Relaxed crystal structures

AgBi2Se3Cl (P21/m), relaxed in PBE:
{"group": "P2_1/m", "cell": {"a": 8.217, "b": 4.161, "c": 11.236, "beta": 103.86}, "sites": [["Ag", "2e", 0.0512, 0.25, 0.4122], ["Bi", "2e", 0.1922, 0.25, 0.9374], ["Bi", "2e", 0.5409, 0.25, 0.3463], ["Se", "2e", 0.039, 0.25, 0.1502], ["Se", "2e", 0.1999, 0.25, 0.6635], ["Se", "2e", 0.6872, 0.25, 0.5918], ["Cl", "2e", 0.5972, 0.25, 0.9027]]}

Hg3Se2Cl2 (I213), relaxed in PBE:
{"group": "I2_13", "cell": {"a": 9.366}, "sites": [["Hg", "12b", 0.3079, 0, 0.25], ["Se", "8a", 0.2694, 0.2694, 0.2694], ["Cl", "8a", 0.006, 0.006, 0.006]]}

LuSeCl (P21/c), relaxed in PBE:
{"group": "P2_1/c", "cell": {"a": 6.698, "b": 6.75, "c": 6.983, "beta": 101.21}, "sites": [["Lu", "4e", 0.3023, 0.0532, 0.2018], ["Cl", "4e", 0.0599, 0.3259, 0.3506], ["Se", "4e", 0.4288, 0.7595, 0.4878]]}

Lu3Se4Cl (Cc), relaxed in PBE:
{"group": "Cc", "cell": {"a": 13.713, "b": 6.992, "c": 10.082, "beta": 111.89}, "sites": [["Lu", "4a", 0.003, 0.0055, 0.002], ["Lu", "4a", 0.1103, 0.4938, 0.1996], ["Lu", "4a", 0.8798, 0.4986, 0.7933], ["Se", "4a", 0.9059, 0.3313, 0.0541], ["Se", "4a", 0.0838, 0.3319, 0.4416], ["Se", "4a", -0.0065, 0.81, 0.2445], ["Se", "4a", 0.1924, 0.8352, 0.644], ["Cl", "4a", 0.8042, 0.8431, 0.8426]]}

Re3Se4Cl (P-1), relaxed in PBE:
{"group": "P-1", "cell": {"a": 6.722, "b": 6.681, "c": 9.488, "alpha": 105.93, "beta": 100.97, "gamma": 86.24}, "sites": [["Re", "2i", 0.2551, -0.1025, -0.0336], ["Re", "2i", 0.0414, 0.2336, -0.0617], ["Re", "2i", 0.117, 0.1362, 0.1986], ["Se", "2i", -0.1762, 0.0073, 0.28], ["Se", "2i", 0.3132, -0.1946, 0.2131], ["Se", "2i", -0.1042, 0.4564, 0.1748], ["Se", "2i", 0.3929, 0.2725, 0.0983], ["Cl", "2i", 0.2634, 0.3063, 0.446]]}

LuHgSe2Cl (C2/m), relaxed in PBE:
{"group": "C2/m", "cell": {"a": 7.256, "b": 12.13, "c": 7.147, "beta": 92.85}, "sites": [["Lu", "4g", 0, 0.3348, 0], ["Hg", "4f", 0.25, 0.25, 0.5], ["Se", "8j", 0.8488, 0.1614, 0.2083], ["Cl", "4i", 0.3821, 0, 0.2054]]}

Hg2CdSe2Cl2 (I212121), relaxed in PBE:
{"group": "I2_12_12_1", "cell": {"a": 10.105, "b": 9.15, "c": 9.181}, "sites": [["Cd", "4a", 0.3363, 0, 0.25], ["Hg", "4b", 0.25, 0.3004, 0], ["Hg", "4c", 0, 0.25, 0.289], ["Se", "8d", 0.2471, 0.2774, 0.2732], ["Cl", "8d", 0.0244, 0.0133, 0.9814]]}

Hg2CdSe2Cl2 (P1), no spin, relaxed in PBE:
{"group": "P1", "cell": {"a": 8.094, "b": 8.296, "c": 8.189, "alpha": 110.39, "beta": 106.08, "gamma": 111.65}, "sites": [["Hg", "1a", 0.25, 0.553, 0.303], ["Hg", "1a", 0.2565, 0.2573, 0.564], ["Hg", "1a", 0.546, 0.2881, 0.2967], ["Hg", "1a", 0.8928, 0.2056, 0.7543], ["Cd", "1a", 0.7082, 0.8879, 0.1773], ["Cd", "1a", 0.1402, 0.7571, 0.9438], ["Se", "1a", 0.51, 0.5399, 0.55], ["Se", "1a", 0.4954, 0.0087, 1.0026], ["Se", "1a", 0.947, 0.4993, 0.0462], ["Se", "1a", -0.0386, 0.9709, 0.5254], ["Cl", "1a", -0.0276, 0.97, 0.0346], ["Cl", "1a", 0.4719, 0.0048, 0.4934], ["Cl", "1a", 0.4659, 0.513, 0.0201], ["Cl", "1a", -0.0149, 0.5066, 0.5717]]}

PbHg2Se2Cl2 (I212121), relaxed in PBE:
{"group": "I2_12_12_1", "cell": {"a": 10.373, "b": 10.805, "c": 8.737}, "sites": [["Pb", "4a", 0.2692, 0, 0.25], ["Hg", "4b", 0.25, 0.306, 0], ["Hg", "4c", 0, 0.25, 0.2826], ["Se", "8d", 0.2373, 0.2931, 0.2848], ["Cl", "8d", 0.0642, 0.0209, 1.0202]]}

Hg2CdSe2Cl2 (Ibam), no spin, relaxed in PBE:
{"group": "Ibam", "cell": {"a": 8.753, "b": 12.97, "c": 7.648}, "sites": [["Cd", "4c", 0, 0, 0], ["Hg", "8e", 0.25, 0.25, 0.25], ["Cl", "8f", 0.2071, 0, 0.25], ["Se", "8j", 0.0625, 0.2319, 0]]}

Hg2ZnSe2Cl2 (I212121), relaxed in PBE:
{"group": "I2_12_12_1", "cell": {"a": 10.146, "b": 8.716, "c": 9.205}, "sites": [["Zn", "4a", 0.3456, 0, 0.25], ["Hg", "4b", 0.25, 0.2881, 0], ["Hg", "4c", 0, 0.25, 0.29], ["Se", "8d", 0.2467, 0.2653, 0.2723], ["Cl", "8d", 0.028, 0.0108, 0.9588]]}
